Relaxed structures from a DFT study of the bcc Mo(110) / 3.1 O atoms per nm² / hcp Ru(0001) junction

They can include metastable forms and reference structures, such as a clean host or a free molecule. Learned potentials proposed many of the starting structures, and made any amorphous part.

The stack (Mo69O3Ru75), relaxed in r2SCAN under constraints:
147
Lattice="8.1495 0 0 1.4341 11.8579 0 0 0 33" pbc="T T F"
Mo 1.506 0.423 6.5
Mo 4.519 1.27 6.5
Mo 7.532 2.117 6.5
Mo 2.396 2.964 6.5
Mo 5.409 3.811 6.5
Mo 8.422 4.658 6.5
Mo 3.285 5.505 6.5
Mo 6.298 6.352 6.5
Mo 1.162 7.199 6.5
Mo 4.175 8.046 6.5
Mo 7.188 8.893 6.5
Mo 2.051 9.74 6.5
Mo 5.064 10.587 6.5
Mo 8.077 11.434 6.5
Mo 0 0 8.745
Mo 3.013 0.847 8.745
Mo 6.026 1.694 8.745
Mo 0.889 2.541 8.745
Mo 3.902 3.388 8.745
Mo 6.915 4.235 8.745
Mo 1.779 5.082 8.745
Mo 4.792 5.929 8.745
Mo 7.805 6.776 8.745
Mo 2.668 7.623 8.745
Mo 5.681 8.47 8.745
Mo 8.694 9.317 8.745
Mo 3.558 10.164 8.745
Mo 6.571 11.011 8.745
Mo 1.136 7.25 10.93
Mo 1.519 0.416 11.003
Mo 4.527 1.257 11.002
Mo 7.536 2.098 11.011
Mo 2.398 2.946 10.976
Mo 5.408 3.798 11.008
Mo 8.417 4.651 10.985
Mo 3.296 5.507 10.971
Mo 6.294 6.35 10.993
Mo 4.174 8.044 10.989
Mo 7.179 8.894 11
Mo 2.053 9.752 10.988
Mo 5.067 10.582 10.999
Mo 8.084 11.432 11.003
Mo 1.733 5.246 13.019
Mo 3.916 3.311 13.227
Mo 2.625 7.649 13.186
Mo 8.672 9.301 13.23
Mo 3.054 0.78 13.263
Mo 6.062 1.683 13.264
Mo 0.92 2.488 13.259
Mo 6.918 4.211 13.259
Mo 4.754 5.901 13.257
Mo 7.777 6.765 13.253
Mo 5.665 8.447 13.267
Mo 3.556 10.143 13.252
Mo 6.585 10.983 13.255
Mo 1.455 11.825 13.256
O 2.053 3.872 14.39
O 4.537 5.801 15.276
Mo 1.168 7.179 15.444
Mo 1.613 0.374 15.518
Mo 4.695 1.159 15.55
Mo 5.473 3.876 15.545
Mo 8.479 4.434 15.486
Mo 4.053 7.922 15.472
Mo 7.171 8.894 15.539
Mo 2.014 9.671 15.505
Mo 5.027 10.483 15.547
Mo 8.103 11.332 15.538
Mo 7.562 1.96 15.573
Mo 6.477 6.374 15.602
Mo 2.764 2.682 15.77
O 1.901 5.513 16.272
Ru 3.427 10.145 17.728
Ru 0.581 0.685 17.81
Ru 3.315 0.659 17.782
Ru 6.072 0.757 17.825
Ru 4.641 3.016 17.798
Ru 7.362 3.155 17.817
Ru 3.36 5.445 17.845
Ru 4.862 7.826 17.843
Ru 2.085 7.903 17.815
Ru 8.857 10.118 17.819
Ru 6.209 10.217 17.811
Ru 6.025 5.409 17.93
Ru 8.722 5.492 17.853
Ru 7.506 7.82 17.877
Ru 1.894 3.053 17.957
Ru 1.966 1.483 19.948
Ru 3.338 3.903 19.939
Ru 2.029 6.263 19.947
Ru 4.703 6.263 19.941
Ru 3.426 8.636 19.948
Ru 2.06 10.985 19.923
Ru 4.767 10.986 19.936
Ru 4.676 1.487 19.954
Ru 7.402 1.544 19.964
Ru 0.581 3.924 20
Ru 6.033 3.851 19.998
Ru 7.419 6.248 19.992
Ru 8.847 8.609 19.964
Ru 6.131 8.653 19.968
Ru 7.491 11.023 19.959
Ru 0.612 0.715 22.071
Ru 3.328 0.712 22.068
Ru 6.052 0.727 22.078
Ru 1.982 3.092 22.078
Ru 4.68 3.084 22.07
Ru 7.413 3.092 22.092
Ru 3.357 5.463 22.092
Ru 6.064 5.463 22.079
Ru 8.801 5.484 22.084
Ru 2.035 7.843 22.064
Ru 4.747 7.846 22.087
Ru 7.459 7.843 22.084
Ru 3.401 10.214 22.061
Ru 6.117 10.219 22.076
Ru 8.837 10.209 22.062
Ru 1.977 1.517 24.194
Ru 4.693 1.517 24.194
Ru 7.41 1.517 24.194
Ru 0.634 3.888 24.194
Ru 3.35 3.888 24.194
Ru 6.067 3.888 24.194
Ru 2.007 6.26 24.194
Ru 4.723 6.26 24.194
Ru 7.44 6.26 24.194
Ru 3.38 8.632 24.194
Ru 6.097 8.632 24.194
Ru 8.813 8.632 24.194
Ru 2.037 11.003 24.194
Ru 4.754 11.003 24.194
Ru 7.47 11.003 24.194
Ru 0.616 0.723 26.315
Ru 3.332 0.723 26.315
Ru 6.049 0.723 26.315
Ru 1.989 3.095 26.315
Ru 4.706 3.095 26.315
Ru 7.422 3.095 26.315
Ru 3.363 5.466 26.315
Ru 6.079 5.466 26.315
Ru 8.796 5.466 26.315
Ru 2.019 7.838 26.315
Ru 4.736 7.838 26.315
Ru 7.452 7.838 26.315
Ru 3.393 10.21 26.315
Ru 6.109 10.21 26.315
Ru 8.826 10.21 26.315

The stack (Mo69O3Ru75), relaxed in r2SCAN under constraints:
147
Lattice="8.1495 0 0 1.4341 11.8579 0 0 0 33" pbc="T T F"
Mo 1.506 0.423 6.5
Mo 4.519 1.27 6.5
Mo 7.532 2.117 6.5
Mo 2.396 2.964 6.5
Mo 5.409 3.811 6.5
Mo 8.422 4.658 6.5
Mo 3.285 5.505 6.5
Mo 6.298 6.352 6.5
Mo 1.162 7.199 6.5
Mo 4.175 8.046 6.5
Mo 7.188 8.893 6.5
Mo 2.051 9.74 6.5
Mo 5.064 10.587 6.5
Mo 8.077 11.434 6.5
Mo 0 0 8.745
Mo 3.013 0.847 8.745
Mo 6.026 1.694 8.745
Mo 0.889 2.541 8.745
Mo 3.902 3.388 8.745
Mo 6.915 4.235 8.745
Mo 1.779 5.082 8.745
Mo 4.792 5.929 8.745
Mo 7.805 6.776 8.745
Mo 2.668 7.623 8.745
Mo 5.681 8.47 8.745
Mo 8.694 9.317 8.745
Mo 3.558 10.164 8.745
Mo 6.571 11.011 8.745
Mo 7.536 2.119 10.945
Mo 1.496 0.424 10.978
Mo 4.512 1.271 10.989
Mo 2.404 2.967 10.985
Mo 5.416 3.82 10.973
Mo 8.434 4.649 10.953
Mo 3.293 5.508 10.989
Mo 6.302 6.379 11.002
Mo 1.161 7.2 11.004
Mo 4.173 8.056 11.021
Mo 7.171 8.912 11.028
Mo 2.04 9.732 10.987
Mo 5.05 10.587 11.008
Mo 8.067 11.424 10.98
Mo 8.12 0.016 13.176
Mo 2.982 0.882 13.245
Mo 6.05 1.728 13.185
Mo 0.891 2.542 13.206
Mo 3.945 3.394 13.244
Mo 6.978 4.231 13.182
Mo 4.892 5.879 13.195
Mo 7.818 6.717 13.156
Mo 2.605 7.54 13.219
Mo 3.478 10.222 13.232
Mo 1.816 5.022 13.271
Mo 8.683 9.351 13.285
Mo 6.538 11.114 13.265
Mo 5.557 8.547 13.361
O 7.315 8.262 14.503
O 5.154 7.106 14.908
O 1.631 8.221 14.963
Mo 5.51 3.496 15.546
Mo 1.415 0.815 15.578
Mo 6.907 0.872 15.583
Mo 4.353 1.026 15.564
Mo 2.588 3.241 15.562
Mo 8.163 3.49 15.605
Mo 3.795 5.605 15.594
Mo 7.106 9.989 15.642
Mo 4.599 10.594 15.586
Mo 6.728 6.001 15.703
Mo 1.249 6.186 15.673
Mo 3.534 8.268 15.672
Mo 1.61 10.291 15.673
Ru 6.855 2.514 17.75
Ru 4.151 2.552 17.746
Ru 0.086 0.12 17.773
Ru 5.51 0.121 17.793
Ru 2.802 0.17 17.813
Ru 1.42 2.51 17.792
Ru 2.779 4.901 17.81
Ru 5.5 4.906 17.794
Ru 8.223 4.93 17.784
Ru 5.578 9.578 17.849
Ru 1.505 7.311 17.908
Ru 4.205 7.259 17.917
Ru 6.942 7.326 17.861
Ru 2.903 9.635 17.861
Ru 8.306 9.611 17.877
Ru 1.428 0.946 19.931
Ru 4.158 0.967 19.922
Ru 6.864 0.953 19.92
Ru 2.789 3.312 19.921
Ru 5.515 3.321 19.923
Ru 8.221 3.325 19.917
Ru 1.45 5.699 19.942
Ru 6.883 5.703 19.937
Ru 4.161 5.661 19.962
Ru 2.853 8.065 19.981
Ru 5.565 8.056 19.98
Ru 8.276 8.056 19.996
Ru 1.5 10.439 19.965
Ru 6.938 10.44 19.953
Ru 4.236 10.464 19.961
Ru 0.07 0.167 22.059
Ru 2.79 0.168 22.069
Ru 5.505 0.162 22.069
Ru 1.437 2.533 22.06
Ru 4.157 2.529 22.054
Ru 6.874 2.527 22.059
Ru 2.809 4.892 22.073
Ru 5.532 4.892 22.065
Ru 8.244 4.891 22.059
Ru 1.476 7.265 22.088
Ru 4.194 7.262 22.081
Ru 6.907 7.268 22.082
Ru 5.568 9.648 22.068
Ru 2.855 9.655 22.065
Ru 8.288 9.651 22.072
Ru 1.43 0.95 24.183
Ru 4.146 0.95 24.183
Ru 6.863 0.95 24.183
Ru 2.803 3.322 24.183
Ru 5.52 3.322 24.183
Ru 8.236 3.322 24.183
Ru 1.46 5.693 24.183
Ru 4.177 5.693 24.183
Ru 6.893 5.693 24.183
Ru 2.834 8.065 24.183
Ru 5.55 8.065 24.183
Ru 8.267 8.065 24.183
Ru 1.491 10.437 24.183
Ru 4.207 10.437 24.183
Ru 6.924 10.437 24.183
Ru 0.069 0.157 26.305
Ru 2.786 0.157 26.305
Ru 5.502 0.157 26.305
Ru 1.442 2.528 26.305
Ru 4.159 2.528 26.305
Ru 6.875 2.528 26.305
Ru 2.816 4.9 26.305
Ru 5.532 4.9 26.305
Ru 8.249 4.9 26.305
Ru 1.473 7.272 26.305
Ru 4.189 7.272 26.305
Ru 6.906 7.272 26.305
Ru 2.846 9.643 26.305
Ru 5.563 9.643 26.305
Ru 8.279 9.643 26.305

The stack (Mo68O3Ru75), relaxed in r2SCAN under constraints:
146
Lattice="8.1495 0 0 1.4341 11.8579 0 0 0 33" pbc="T T F"
Mo 1.506 0.423 6.5
Mo 4.519 1.27 6.5
Mo 7.532 2.117 6.5
Mo 2.396 2.964 6.5
Mo 5.409 3.811 6.5
Mo 8.422 4.658 6.5
Mo 3.285 5.505 6.5
Mo 6.298 6.352 6.5
Mo 1.162 7.199 6.5
Mo 4.175 8.046 6.5
Mo 7.188 8.893 6.5
Mo 2.051 9.74 6.5
Mo 5.064 10.587 6.5
Mo 8.077 11.434 6.5
Mo 0 0 8.745
Mo 3.013 0.847 8.745
Mo 6.026 1.694 8.745
Mo 0.889 2.541 8.745
Mo 3.902 3.388 8.745
Mo 6.915 4.235 8.745
Mo 1.779 5.082 8.745
Mo 4.792 5.929 8.745
Mo 7.805 6.776 8.745
Mo 2.668 7.623 8.745
Mo 5.681 8.47 8.745
Mo 8.694 9.317 8.745
Mo 3.558 10.164 8.745
Mo 6.571 11.011 8.745
Mo 1.511 0.427 10.979
Mo 4.526 1.268 10.987
Mo 7.536 2.117 11.007
Mo 2.399 2.957 10.977
Mo 5.417 3.819 10.986
Mo 8.427 4.66 11.01
Mo 3.28 5.506 10.984
Mo 6.3 6.357 10.995
Mo 1.153 7.199 10.979
Mo 4.178 8.04 10.991
Mo 7.185 8.895 10.994
Mo 2.051 9.735 10.98
Mo 5.073 10.583 10.979
Mo 8.081 11.441 10.999
Mo 3.036 0.839 13.224
Mo 6.049 1.717 13.248
Mo 0.911 2.531 13.234
Mo 3.893 3.357 13.198
Mo 6.926 4.245 13.248
Mo 1.777 5.068 13.229
Mo 4.74 5.874 13.224
Mo 2.666 7.623 13.226
Mo 5.623 8.464 13.239
Mo 8.679 9.321 13.227
Mo 3.541 10.216 13.173
Mo 6.58 11.022 13.23
Mo 1.447 11.848 13.247
Mo 7.806 6.778 13.259
O 4.519 5.771 15.205
O 2.843 7.781 15.188
O 5.386 8.429 15.29
Mo 2.555 2.969 15.445
Mo 4.965 10.517 15.448
Mo 1.569 0.454 15.484
Mo 4.569 1.249 15.463
Mo 7.606 2.106 15.496
Mo 5.413 3.962 15.493
Mo 8.416 4.567 15.499
Mo 7.352 9.053 15.494
Mo 2.141 9.623 15.547
Mo 8.154 11.518 15.493
Mo 6.295 6.578 15.605
Mo 1.029 7.071 15.573
Ru 0.329 0.769 17.728
Ru 3.115 0.817 17.659
Ru 5.819 0.866 17.739
Ru 1.647 3.205 17.744
Ru 4.443 3.164 17.683
Ru 8.64 10.221 17.721
Ru 3.227 10.341 17.682
Ru 7.131 3.222 17.772
Ru 3.126 5.521 17.76
Ru 5.906 5.483 17.844
Ru 8.609 5.577 17.826
Ru 4.531 7.904 17.773
Ru 7.288 7.864 17.789
Ru 5.974 10.313 17.768
Ru 1.845 7.919 17.863
Ru 4.468 0.01 19.844
Ru 3.212 7.101 19.844
Ru 4.561 9.482 19.833
Ru 1.758 0.017 19.87
Ru 0.392 2.353 19.877
Ru 3.1 2.364 19.861
Ru 5.824 2.382 19.881
Ru 1.819 4.742 19.853
Ru 4.483 4.73 19.877
Ru 7.231 4.754 19.927
Ru 5.878 7.126 19.875
Ru 8.62 7.14 19.923
Ru 1.853 9.517 19.896
Ru 7.28 9.479 19.894
Ru 8.625 11.841 19.887
Ru 0.405 0.789 21.995
Ru 3.123 0.795 21.98
Ru 5.837 0.796 21.988
Ru 1.772 3.161 21.991
Ru 4.485 3.159 21.98
Ru 7.209 3.161 21.994
Ru 3.159 5.541 22.009
Ru 5.868 5.539 21.995
Ru 8.603 5.538 21.999
Ru 1.84 7.914 21.997
Ru 4.534 7.916 22.006
Ru 7.244 7.91 22.007
Ru 3.208 10.289 21.979
Ru 5.907 10.286 21.994
Ru 8.622 10.282 22
Ru 1.768 0.003 24.112
Ru 4.484 0.003 24.112
Ru 7.201 0.003 24.112
Ru 0.424 2.375 24.112
Ru 3.141 2.375 24.112
Ru 5.858 2.375 24.112
Ru 1.798 4.746 24.112
Ru 4.514 4.746 24.112
Ru 7.231 4.746 24.112
Ru 3.171 7.118 24.112
Ru 5.888 7.118 24.112
Ru 8.604 7.118 24.112
Ru 1.828 9.489 24.112
Ru 4.545 9.489 24.112
Ru 7.261 9.489 24.112
Ru 0.412 0.797 26.234
Ru 3.129 0.797 26.234
Ru 5.845 0.797 26.234
Ru 1.785 3.168 26.234
Ru 4.502 3.168 26.234
Ru 7.218 3.168 26.234
Ru 3.159 5.54 26.234
Ru 5.875 5.54 26.234
Ru 8.592 5.54 26.234
Ru 1.816 7.911 26.234
Ru 4.532 7.911 26.234
Ru 7.249 7.911 26.234
Ru 3.189 10.283 26.234
Ru 5.906 10.283 26.234
Ru 8.622 10.283 26.234

The stack (Mo68O3Ru75), relaxed in r2SCAN under constraints:
146
Lattice="8.1495 0 0 1.4341 11.8579 0 0 0 33" pbc="T T F"
Mo 1.506 0.423 6.5
Mo 4.519 1.27 6.5
Mo 7.532 2.117 6.5
Mo 2.396 2.964 6.5
Mo 5.409 3.811 6.5
Mo 8.422 4.658 6.5
Mo 3.285 5.505 6.5
Mo 6.298 6.352 6.5
Mo 1.162 7.199 6.5
Mo 4.175 8.046 6.5
Mo 7.188 8.893 6.5
Mo 2.051 9.74 6.5
Mo 5.064 10.587 6.5
Mo 8.077 11.434 6.5
Mo 0 0 8.745
Mo 3.013 0.847 8.745
Mo 6.026 1.694 8.745
Mo 0.889 2.541 8.745
Mo 3.902 3.388 8.745
Mo 6.915 4.235 8.745
Mo 1.779 5.082 8.745
Mo 4.792 5.929 8.745
Mo 7.805 6.776 8.745
Mo 2.668 7.623 8.745
Mo 5.681 8.47 8.745
Mo 8.694 9.317 8.745
Mo 3.558 10.164 8.745
Mo 6.571 11.011 8.745
Mo 1.503 0.425 10.976
Mo 4.512 1.267 10.986
Mo 7.523 2.127 10.973
Mo 2.399 2.967 10.992
Mo 5.402 3.821 10.993
Mo 8.419 4.666 10.994
Mo 3.287 5.503 11.01
Mo 6.3 6.354 11.011
Mo 1.167 7.191 10.992
Mo 4.183 8.037 10.994
Mo 7.187 8.89 10.997
Mo 2.058 9.733 10.971
Mo 5.069 10.588 10.985
Mo 8.078 11.434 10.976
Mo 8.142 0 13.216
Mo 2.952 0.849 13.222
Mo 5.987 1.729 13.184
Mo 0.844 2.571 13.186
Mo 4.799 5.926 13.248
Mo 8.734 9.285 13.188
Mo 3.594 10.129 13.181
Mo 6.616 11.012 13.228
Mo 3.886 3.38 13.263
Mo 6.898 4.234 13.268
Mo 1.778 5.091 13.257
Mo 7.819 6.765 13.267
Mo 2.691 7.628 13.256
Mo 5.702 8.475 13.264
O 2.755 0.784 15.224
O 6.796 11.085 15.214
O 8.134 0.001 15.272
Mo 7.49 1.853 15.406
Mo 2.261 2.851 15.443
Mo 2.094 10.014 15.398
Mo 5.396 3.878 15.518
Mo 8.374 4.589 15.505
Mo 3.256 5.456 15.481
Mo 6.375 6.418 15.514
Mo 1.241 7.253 15.501
Mo 4.215 7.997 15.485
Mo 7.34 9.017 15.465
Mo 4.717 1.241 15.616
Mo 4.831 10.657 15.635
Ru 5.582 2.378 17.726
Ru 8.325 2.466 17.682
Ru 1.524 4.79 17.682
Ru 6.853 4.756 17.693
Ru 2.823 7.18 17.701
Ru 8.121 7.175 17.686
Ru 1.373 9.46 17.689
Ru 2.877 11.846 17.734
Ru 6.816 0.033 17.769
Ru 2.863 2.391 17.817
Ru 4.156 4.774 17.788
Ru 5.447 7.193 17.792
Ru 4.126 9.463 17.766
Ru 6.798 9.555 17.849
Ru 4.152 0.033 17.892
Ru 1.439 1.595 19.842
Ru 6.902 1.604 19.838
Ru 1.417 6.354 19.843
Ru 1.493 11.08 19.807
Ru 4.172 1.621 19.931
Ru 2.802 3.965 19.875
Ru 5.539 3.967 19.905
Ru 8.236 3.985 19.855
Ru 4.149 6.338 19.883
Ru 6.869 6.328 19.872
Ru 2.771 8.712 19.887
Ru 5.508 8.718 19.917
Ru 8.227 8.698 19.876
Ru 4.155 11.091 19.898
Ru 6.944 11.1 19.904
Ru 1.399 0.028 22
Ru 4.122 0.017 21.995
Ru 6.858 0.029 21.998
Ru 2.78 2.395 22.002
Ru 5.523 2.397 21.995
Ru 8.231 2.399 21.983
Ru 1.438 4.775 21.973
Ru 4.155 4.766 21.998
Ru 6.879 4.765 21.995
Ru 2.792 7.132 21.977
Ru 5.52 7.13 21.998
Ru 8.234 7.129 21.991
Ru 1.451 9.514 21.989
Ru 4.165 9.508 21.988
Ru 6.896 9.509 22.007
Ru 1.42 1.602 24.11
Ru 4.136 1.602 24.11
Ru 6.853 1.602 24.11
Ru 2.793 3.974 24.11
Ru 5.51 3.974 24.11
Ru 8.226 3.974 24.11
Ru 1.45 6.345 24.11
Ru 4.166 6.345 24.11
Ru 6.883 6.345 24.11
Ru 2.823 8.717 24.11
Ru 5.54 8.717 24.11
Ru 8.256 8.717 24.11
Ru 1.48 11.089 24.11
Ru 4.197 11.089 24.11
Ru 6.913 11.089 24.11
Ru 1.407 0.024 26.232
Ru 4.124 0.024 26.232
Ru 6.84 0.024 26.232
Ru 2.781 2.396 26.232
Ru 5.497 2.396 26.232
Ru 8.214 2.396 26.232
Ru 1.437 4.767 26.232
Ru 4.154 4.767 26.232
Ru 6.87 4.767 26.232
Ru 2.811 7.139 26.232
Ru 5.527 7.139 26.232
Ru 8.244 7.139 26.232
Ru 1.468 9.511 26.232
Ru 4.184 9.511 26.232
Ru 6.901 9.511 26.232

The stack (Mo68O3Ru75), relaxed in r2SCAN under constraints:
146
Lattice="8.1495 0 0 1.4341 11.8579 0 0 0 33" pbc="T T F"
Mo 1.506 0.423 6.5
Mo 4.519 1.27 6.5
Mo 7.532 2.117 6.5
Mo 2.396 2.964 6.5
Mo 5.409 3.811 6.5
Mo 8.422 4.658 6.5
Mo 3.285 5.505 6.5
Mo 6.298 6.352 6.5
Mo 1.162 7.199 6.5
Mo 4.175 8.046 6.5
Mo 7.188 8.893 6.5
Mo 2.051 9.74 6.5
Mo 5.064 10.587 6.5
Mo 8.077 11.434 6.5
Mo 0 0 8.745
Mo 3.013 0.847 8.745
Mo 6.026 1.694 8.745
Mo 0.889 2.541 8.745
Mo 3.902 3.388 8.745
Mo 6.915 4.235 8.745
Mo 1.779 5.082 8.745
Mo 4.792 5.929 8.745
Mo 7.805 6.776 8.745
Mo 2.668 7.623 8.745
Mo 5.681 8.47 8.745
Mo 8.694 9.317 8.745
Mo 3.558 10.164 8.745
Mo 6.571 11.011 8.745
Mo 1.501 0.429 10.995
Mo 4.513 1.277 10.99
Mo 7.533 2.12 10.995
Mo 2.397 2.966 11.005
Mo 5.425 3.785 10.956
Mo 8.43 4.656 10.987
Mo 3.283 5.51 10.997
Mo 6.306 6.355 10.974
Mo 1.175 7.212 11.003
Mo 4.176 8.052 11.004
Mo 7.181 8.901 10.994
Mo 2.048 9.739 11
Mo 5.048 10.588 10.984
Mo 8.076 11.438 10.985
Mo 4.845 5.811 13.111
Mo 8.11 0.022 13.243
Mo 6.008 1.717 13.242
Mo 0.884 2.559 13.237
Mo 6.934 4.236 13.24
Mo 7.844 6.747 13.174
Mo 8.652 9.312 13.22
Mo 3.501 10.205 13.239
Mo 6.509 11.054 13.172
Mo 2.979 0.842 13.259
Mo 3.901 3.388 13.254
Mo 1.795 5.111 13.256
Mo 2.714 7.654 13.346
Mo 5.731 8.518 13.266
O 4.316 7.07 14.592
O 8.437 9.3 15.231
O 5.999 8.624 15.347
Mo 6.398 6.622 15.42
Mo 7.898 11.358 15.419
Mo 1.472 0.555 15.507
Mo 4.441 1.241 15.484
Mo 7.463 2.099 15.469
Mo 2.441 3.034 15.503
Mo 5.463 3.869 15.5
Mo 8.433 4.676 15.459
Mo 3.316 5.583 15.54
Mo 0.983 7.377 15.517
Mo 5.049 10.295 15.479
Mo 2.203 9.906 15.552
Ru 2.962 1.513 17.696
Ru 5.766 1.567 17.662
Ru 4.235 3.911 17.7
Ru 7.078 3.95 17.675
Ru 5.649 6.242 17.746
Ru 8.371 6.246 17.686
Ru 7.099 8.648 17.749
Ru 4.356 8.659 17.748
Ru 3.121 10.989 17.735
Ru 5.86 11.103 17.679
Ru 0.279 1.564 17.765
Ru 1.567 3.99 17.753
Ru 2.908 6.362 17.78
Ru 1.703 8.637 17.804
Ru 8.568 11.034 17.792
Ru 5.681 3.124 19.83
Ru 5.747 7.862 19.804
Ru 4.442 10.231 19.834
Ru 7.137 10.234 19.818
Ru 1.644 0.736 19.886
Ru 7.058 0.749 19.85
Ru 4.348 0.765 19.853
Ru 2.973 3.103 19.86
Ru 8.408 3.126 19.856
Ru 1.621 5.507 19.881
Ru 4.331 5.474 19.861
Ru 7.038 5.485 19.861
Ru 3.036 7.889 19.898
Ru 8.427 7.872 19.862
Ru 1.712 10.239 19.897
Ru 0.265 1.547 21.978
Ru 2.986 1.541 21.979
Ru 5.699 1.552 21.96
Ru 1.628 3.915 21.975
Ru 4.342 3.908 21.974
Ru 7.054 3.911 21.958
Ru 3.005 6.289 21.979
Ru 5.714 6.289 21.972
Ru 8.424 6.288 21.959
Ru 1.661 8.653 21.981
Ru 4.4 8.663 21.981
Ru 7.096 8.663 21.983
Ru 3.058 11.029 21.977
Ru 5.776 11.035 21.963
Ru 8.476 11.032 21.979
Ru 1.619 0.753 24.091
Ru 4.336 0.753 24.091
Ru 7.052 0.753 24.091
Ru 2.993 3.124 24.091
Ru 5.709 3.124 24.091
Ru 8.426 3.124 24.091
Ru 1.65 5.496 24.091
Ru 4.366 5.496 24.091
Ru 7.083 5.496 24.091
Ru 3.023 7.867 24.091
Ru 5.739 7.867 24.091
Ru 8.456 7.867 24.091
Ru 1.68 10.239 24.091
Ru 4.396 10.239 24.091
Ru 7.113 10.239 24.091
Ru 0.264 1.546 26.212
Ru 2.98 1.546 26.212
Ru 5.697 1.546 26.212
Ru 1.637 3.918 26.212
Ru 4.354 3.918 26.212
Ru 7.07 3.918 26.212
Ru 3.011 6.289 26.212
Ru 5.727 6.289 26.212
Ru 8.444 6.289 26.212
Ru 1.667 8.661 26.212
Ru 4.384 8.661 26.212
Ru 7.1 8.661 26.212
Ru 3.041 11.032 26.212
Ru 5.757 11.032 26.212
Ru 8.474 11.032 26.212

The stack (Mo69O3Ru75), relaxed in r2SCAN under constraints:
147
Lattice="8.1495 0 0 1.4341 11.8579 0 0 0 33" pbc="T T F"
Mo 1.506 0.423 6.5
Mo 4.519 1.27 6.5
Mo 7.532 2.117 6.5
Mo 2.396 2.964 6.5
Mo 5.409 3.811 6.5
Mo 8.422 4.658 6.5
Mo 3.285 5.505 6.5
Mo 6.298 6.352 6.5
Mo 1.162 7.199 6.5
Mo 4.175 8.046 6.5
Mo 7.188 8.893 6.5
Mo 2.051 9.74 6.5
Mo 5.064 10.587 6.5
Mo 8.077 11.434 6.5
Mo 0 0 8.745
Mo 3.013 0.847 8.745
Mo 6.026 1.694 8.745
Mo 0.889 2.541 8.745
Mo 3.902 3.388 8.745
Mo 6.915 4.235 8.745
Mo 1.779 5.082 8.745
Mo 4.792 5.929 8.745
Mo 7.805 6.776 8.745
Mo 2.668 7.623 8.745
Mo 5.681 8.47 8.745
Mo 8.694 9.317 8.745
Mo 3.558 10.164 8.745
Mo 6.571 11.011 8.745
Mo 1.508 0.421 10.993
Mo 4.517 1.27 10.981
Mo 7.538 2.122 10.975
Mo 2.4 2.962 10.993
Mo 5.41 3.813 10.985
Mo 8.424 4.664 10.99
Mo 3.276 5.501 10.989
Mo 6.297 6.358 10.979
Mo 1.156 7.202 11.004
Mo 4.168 8.05 10.984
Mo 7.181 8.889 10.99
Mo 2.048 9.737 11.002
Mo 5.064 10.585 10.986
Mo 8.075 11.427 10.977
Mo 0.018 0.005 13.215
Mo 3.033 0.825 13.232
Mo 6.069 1.655 13.175
Mo 0.926 2.551 13.241
Mo 3.955 3.394 13.237
Mo 6.868 4.253 13.206
Mo 4.748 5.979 13.178
Mo 2.641 7.604 13.247
Mo 5.669 8.47 13.246
Mo 8.684 9.324 13.242
Mo 3.559 10.143 13.23
Mo 6.577 10.989 13.236
Mo 1.751 5.086 13.258
Mo 7.786 6.788 13.253
O 6.648 4.225 15.245
O 4.217 3.425 15.28
Mo 4.671 1.34 15.423
Mo 7.435 2.353 15.394
Mo 1.573 0.322 15.452
Mo 2.3 2.814 15.511
Mo 3.391 5.334 15.543
Mo 6.093 6.237 15.453
Mo 1.14 7.275 15.524
Mo 4.097 8.04 15.487
Mo 7.106 8.857 15.517
Mo 2.029 9.695 15.476
Mo 5.11 10.606 15.494
Mo 8.071 11.416 15.483
Mo 8.607 4.774 15.566
O 7.981 0.767 16.499
Ru 5.408 8.517 17.689
Ru 6.691 10.907 17.72
Ru 3.876 1.447 17.838
Ru 6.472 1.527 17.793
Ru 1.314 1.579 17.838
Ru 6.809 6.176 17.828
Ru 4.044 6.253 17.766
Ru 2.668 8.497 17.79
Ru 8.18 8.559 17.8
Ru 1.327 10.801 17.836
Ru 3.988 10.914 17.784
Ru 8.009 3.795 17.897
Ru 2.547 3.875 17.864
Ru 5.343 3.859 17.859
Ru 1.331 6.178 17.851
Ru 5.28 2.262 19.897
Ru 3.985 4.639 19.925
Ru 6.668 4.631 19.923
Ru 2.664 6.983 19.947
Ru 5.389 7.012 19.924
Ru 8.092 7.009 19.946
Ru 1.308 9.373 19.942
Ru 4.036 9.355 19.898
Ru 6.735 9.369 19.894
Ru 5.373 11.725 19.889
Ru 8.08 11.73 19.918
Ru 2.649 11.758 19.935
Ru 7.996 2.228 19.956
Ru 2.578 2.267 19.954
Ru 1.244 4.614 19.979
Ru 6.645 1.454 22.038
Ru 8.028 3.826 22.05
Ru 4.001 6.208 22.04
Ru 2.657 8.578 22.037
Ru 5.37 8.587 22.033
Ru 8.079 8.586 22.05
Ru 4.014 10.941 22.03
Ru 6.728 10.941 22.028
Ru 9.448 10.95 22.048
Ru 1.233 1.462 22.056
Ru 3.947 1.454 22.052
Ru 2.616 3.841 22.06
Ru 5.322 3.832 22.068
Ru 1.277 6.209 22.057
Ru 6.711 6.21 22.056
Ru 2.598 2.255 24.166
Ru 5.314 2.255 24.166
Ru 8.031 2.255 24.166
Ru 1.255 4.627 24.166
Ru 3.971 4.627 24.166
Ru 6.688 4.627 24.166
Ru 2.628 6.999 24.166
Ru 5.345 6.999 24.166
Ru 8.061 6.999 24.166
Ru 1.285 9.37 24.166
Ru 4.001 9.37 24.166
Ru 6.718 9.37 24.166
Ru 2.658 11.742 24.166
Ru 5.375 11.742 24.166
Ru 8.091 11.742 24.166
Ru 1.237 1.462 26.288
Ru 3.953 1.462 26.288
Ru 6.67 1.462 26.288
Ru 2.61 3.834 26.288
Ru 5.327 3.834 26.288
Ru 8.043 3.834 26.288
Ru 1.267 6.205 26.288
Ru 3.984 6.205 26.288
Ru 6.7 6.205 26.288
Ru 2.64 8.577 26.288
Ru 5.357 8.577 26.288
Ru 8.073 8.577 26.288
Ru 4.014 10.948 26.288
Ru 6.73 10.948 26.288
Ru 9.447 10.948 26.288
